Relaxed structures: F-43m BeTe(110) on Fm-3m ZrO2(110)

3 cells of BeTe(110) on 4 of ZrO2(110), with [1-1-2] along [1-10]; the film is strained by +3.9% and +3.9% in the plane and −1.5% along its normal. The learned potential PET-MAD placed the film on the substrate, for up to three pairs of terminations. DFT then relaxed up to 6 Å on each side of the interface, with the rest of the substrate held and the rest of the film rigid, and the same atoms of each slab alone.

The interface (30 Be, 88 O, 30 Te and 44 Zr atoms), relaxed in r2SCAN+rVV10:
192
Lattice="7.1852 0 0 0 10.1614 0 0 0 51.84" pbc="T T F"
O 1.797 1.227 6.771
O 5.389 1.227 6.771
O 1.796 3.863 6.77
O 5.388 3.863 6.77
O 1.797 6.308 6.771
O 5.389 6.308 6.771
O 1.796 8.944 6.77
O 5.388 8.944 6.77
Zr 0.001 5.079 7.034
Zr 3.593 5.079 7.034
Zr 0.001 10.16 7.034
Zr 3.593 10.16 7.034
Zr 1.798 2.539 8.425
Zr 5.391 2.539 8.425
Zr 1.798 7.62 8.425
Zr 5.391 7.62 8.425
O 0.001 1.272 8.607
O 3.593 1.272 8.607
O 0.002 3.796 8.606
O 3.594 3.796 8.606
O 0.001 6.353 8.607
O 3.593 6.353 8.607
O 0.002 8.877 8.606
O 3.594 8.877 8.606
O 1.797 1.271 10.401
O 5.39 1.271 10.401
O 1.797 3.819 10.401
O 5.389 3.819 10.401
O 1.797 6.352 10.401
O 5.39 6.352 10.401
O 1.797 8.9 10.401
O 5.389 8.9 10.401
Zr 0 0 10.474
Zr 3.592 0 10.474
Zr 0 5.081 10.474
Zr 3.592 5.081 10.474
O 0 1.27 12.189
O 3.593 1.27 12.189
Zr 1.796 2.54 12.189
Zr 5.389 2.54 12.189
O 0 3.811 12.189
O 3.593 3.811 12.189
O 0 6.351 12.189
O 3.593 6.351 12.189
Zr 1.796 7.621 12.189
Zr 5.389 7.621 12.189
O 0 8.891 12.189
O 3.593 8.891 12.189
Zr 0 0 13.986
Zr 3.593 0 13.986
O 1.796 1.27 13.986
O 5.389 1.27 13.986
O 1.796 3.811 13.986
O 5.389 3.811 13.986
Zr 0 5.081 13.986
Zr 3.593 5.081 13.986
O 1.796 6.351 13.986
O 5.389 6.351 13.986
O 1.796 8.891 13.986
O 5.389 8.891 13.986
O 0 1.27 15.782
O 3.593 1.27 15.782
Zr 1.796 2.54 15.782
Zr 5.389 2.54 15.782
O 0 3.811 15.782
O 3.593 3.811 15.782
O 0 6.351 15.782
O 3.593 6.351 15.782
Zr 1.796 7.621 15.782
Zr 5.389 7.621 15.782
O 0 8.891 15.782
O 3.593 8.891 15.782
Zr 0 0 17.578
Zr 3.593 0 17.578
O 1.796 1.27 17.578
O 5.389 1.27 17.578
O 1.796 3.811 17.578
O 5.389 3.811 17.578
Zr 0 5.081 17.578
Zr 3.593 5.081 17.578
O 1.796 6.351 17.578
O 5.389 6.351 17.578
O 1.796 8.891 17.578
O 5.389 8.891 17.578
O 0 1.27 19.375
O 3.593 1.27 19.375
Zr 1.796 2.54 19.375
Zr 5.389 2.54 19.375
O 0 3.811 19.375
O 3.593 3.811 19.375
O 0 6.351 19.375
O 3.593 6.351 19.375
Zr 1.796 7.621 19.375
Zr 5.389 7.621 19.375
O 0 8.891 19.375
O 3.593 8.891 19.375
O 1.815 3.982 20.983
O 5.413 1.351 21.103
Zr 0.031 5.095 21.092
Zr 3.551 5.107 21.1
O 5.404 6.458 21.108
O 1.777 8.999 21.086
O 5.353 3.921 21.189
O 1.79 6.469 21.218
Zr 0.017 10.157 21.184
O 1.741 1.364 21.34
O 5.431 8.993 21.346
Zr 3.586 10.154 21.264
O 0.124 3.72 22.807
Zr 5.334 2.649 22.852
O 3.68 6.302 22.907
O 7.124 6.263 22.92
O 3.437 3.771 22.962
Zr 1.825 7.495 23.045
O 3.404 8.847 23.016
O 3.817 1.237 23.109
Zr 5.406 7.533 23.085
O 0.283 8.83 23.25
O 6.82 1.234 23.27
Zr 1.793 2.38 23.259
O 1.76 0.692 24.37
Zr 0.017 4.92 24.499
O 5.389 8.995 24.521
O 5.458 3.693 24.591
Zr 3.649 5.037 24.599
O 1.817 6.131 24.618
O 5.362 6.201 24.727
Zr 7.004 0.028 24.887
O 1.612 3.602 24.896
Zr 3.626 10.008 24.865
O 2.677 8.508 25.698
O 5.226 0.969 25.831
Be 4.884 1.685 27.116
Be 2.09 8.525 27.105
Te 1.691 0.861 27.329
Te 6.927 7.587 27.264
Te 4.419 4.19 27.423
Be 6.493 5.343 27.916
Te 3.281 7.609 29.184
Be 5.647 8.421 29.242
Te 5.595 0.789 29.287
Te 0.85 4.196 29.308
Be 3.196 5.121 29.339
Be 0.744 1.646 29.359
Be 4.376 1.687 31.236
Te 6.842 7.609 31.234
Be 2.052 8.447 31.183
Te 2.027 0.816 31.257
Te 4.422 4.215 31.261
Be 6.792 5.106 31.267
Te 5.623 0.83 33.195
Be 0.813 1.69 33.197
Te 0.833 4.217 33.195
Be 3.208 5.077 33.197
Te 3.228 7.604 33.195
Be 5.603 8.464 33.197
Te 2.03 0.83 35.162
Be 4.405 1.69 35.163
Te 4.425 4.217 35.162
Be 6.801 5.077 35.163
Te 6.82 7.604 35.162
Be 2.01 8.464 35.163
Te 5.623 0.83 37.128
Be 0.813 1.69 37.13
Te 0.833 4.217 37.128
Be 3.208 5.077 37.13
Te 3.228 7.604 37.128
Be 5.603 8.464 37.13
Te 2.03 0.83 39.095
Be 4.405 1.69 39.096
Te 4.425 4.217 39.095
Be 6.801 5.077 39.096
Te 6.82 7.604 39.095
Be 2.01 8.464 39.096
Be 0.805 1.698 41.044
Be 3.2 5.085 41.044
Be 5.595 8.472 41.044
Te 5.616 0.835 41.053
Te 0.826 4.222 41.053
Te 3.221 7.61 41.053
Te 2.044 0.821 43.016
Te 4.439 4.208 43.016
Te 6.834 7.595 43.016
Be 4.412 1.687 43.061
Be 6.808 5.074 43.061
Be 2.017 8.461 43.061
Be 0.477 1.93 44.457
Be 2.872 5.317 44.457
Be 5.267 8.704 44.457
Te 5.572 0.868 45.057
Te 0.782 4.255 45.057
Te 3.177 7.642 45.057

The strained slab of F-43m BeTe(110) alone (30 Be and 30 Te atoms), relaxed in r2SCAN+rVV10:
60
Lattice="7.1852 0 0 0 10.1614 0 0 0 32" pbc="T T F"
Te 1.986 0.867 7.089
Te 4.38 4.253 7.089
Te 6.775 7.639 7.09
Be 4.078 1.927 7.689
Be 6.473 5.312 7.688
Be 1.681 8.702 7.691
Te 5.643 0.821 9.127
Be 0.824 1.688 9.084
Te 0.852 4.208 9.126
Be 3.219 5.075 9.084
Te 3.248 7.595 9.128
Be 5.614 8.462 9.084
Te 2.03 0.833 11.089
Be 4.406 1.694 11.098
Te 4.425 4.22 11.089
Be 6.801 5.081 11.098
Te 6.82 7.607 11.09
Be 2.011 8.468 11.098
Te 5.629 0.828 13.049
Te 0.839 4.215 13.049
Te 3.234 7.602 13.049
Be 0.819 1.687 13.05
Be 3.214 5.074 13.05
Be 5.609 8.462 13.05
Te 2.037 0.828 15.015
Be 4.412 1.687 15.017
Te 4.432 4.215 15.015
Be 6.807 5.074 15.017
Te 6.827 7.602 15.015
Be 2.017 8.462 15.017
Te 5.629 0.828 16.982
Be 0.819 1.687 16.983
Te 0.839 4.215 16.982
Be 3.214 5.074 16.983
Te 3.234 7.602 16.982
Be 5.609 8.462 16.983
Te 2.037 0.828 18.948
Te 4.432 4.215 18.948
Te 6.827 7.602 18.948
Be 4.412 1.687 18.95
Be 6.807 5.074 18.95
Be 2.017 8.462 18.95
Te 5.622 0.833 20.906
Be 0.811 1.695 20.898
Te 0.832 4.22 20.906
Be 3.206 5.082 20.898
Te 3.227 7.607 20.906
Be 5.601 8.47 20.898
Te 2.05 0.819 22.869
Be 4.419 1.685 22.915
Te 4.445 4.206 22.869
Be 6.814 5.072 22.915
Te 6.84 7.593 22.869
Be 2.024 8.459 22.915
Be 0.483 1.928 24.311
Be 2.878 5.315 24.311
Be 5.274 8.702 24.311
Te 5.578 0.865 24.911
Te 0.788 4.253 24.911
Te 3.183 7.64 24.911
